Relaxed crystal structures

NiSn3As4 (I-42m), relaxed in r2SCAN+rVV10:
{"group": "I-42m", "cell": {"a": 5.9, "c": 11.805}, "sites": [["Ni", "2a", 0, 0, 0], ["Sn", "2b", 0, 0, 0.5], ["Sn", "4d", 0, 0.5, 0.25], ["As", "8i", 0.2218, 0.2218, 0.1109]]}

Rh2SnAs (Pmn21), relaxed in r2SCAN+rVV10:
{"group": "Pmn2_1", "cell": {"a": 3.681, "b": 5.781, "c": 6.29}, "sites": [["Rh", "2a", 0, 0.7715, 0.2], ["Rh", "2a", 0, 0.237, 0.3025], ["As", "2a", 0, 0.9397, 0.5823], ["Sn", "2a", 0, 0.4471, 0.9152]]}

Rh2SnAs (P21/c), relaxed in r2SCAN+rVV10:
{"group": "P2_1/c", "cell": {"a": 7.387, "b": 6.376, "c": 5.667, "beta": 90.17}, "sites": [["Rh", "4e", 0.1007, 0.2021, 0.4958], ["Rh", "4e", 0.3385, 0.7073, 0.005], ["Sn", "4e", 0.3823, 0.1007, 0.2055], ["As", "4e", 0.1234, 0.5646, 0.3068]]}

Co2SnAs (P21/c), relaxed in r2SCAN+rVV10:
{"group": "P2_1/c", "cell": {"a": 7.04, "b": 6.154, "c": 5.313, "beta": 90.21}, "sites": [["Co", "4e", 0.0913, 0.2049, 0.4967], ["Co", "4e", 0.329, 0.7181, 0.0042], ["Sn", "4e", 0.3826, 0.1008, 0.2189], ["As", "4e", 0.1222, 0.5609, 0.3002]]}

Ni2SnAs (Pbcm), relaxed in r2SCAN+rVV10:
{"group": "Pbcm", "cell": {"a": 7.432, "b": 6.513, "c": 5.03}, "sites": [["Ni", "4c", 0.1008, 0.25, 0], ["Ni", "4c", 0.6556, 0.25, 0], ["Sn", "4d", 0.3796, 0.0931, 0.25], ["As", "4d", 0.1248, 0.5686, 0.25]]}

Rh2SnAs (P21/m), relaxed in r2SCAN+rVV10:
{"group": "P2_1/m", "cell": {"a": 5.648, "b": 3.708, "c": 6.45, "beta": 90.09}, "sites": [["Rh", "2e", 0.0067, 0.25, 0.1836], ["Rh", "2e", 0.4987, 0.25, 0.2644], ["Sn", "2e", 0.2002, 0.25, 0.5798], ["As", "2e", 0.7055, 0.25, 0.9156]]}

Rh2SnAs (P21), relaxed in r2SCAN+rVV10:
{"group": "P2_1", "cell": {"a": 5.044, "b": 4.929, "c": 5.438, "beta": 86.17}, "sites": [["Rh", "2a", 0.1202, 0.143, 0.8715], ["Rh", "2a", 0.3788, 0.9053, 0.3178], ["Sn", "2a", 0.8179, 0.8879, 0.5715], ["As", "2a", 0.6872, 0.1997, 0.0751]]}
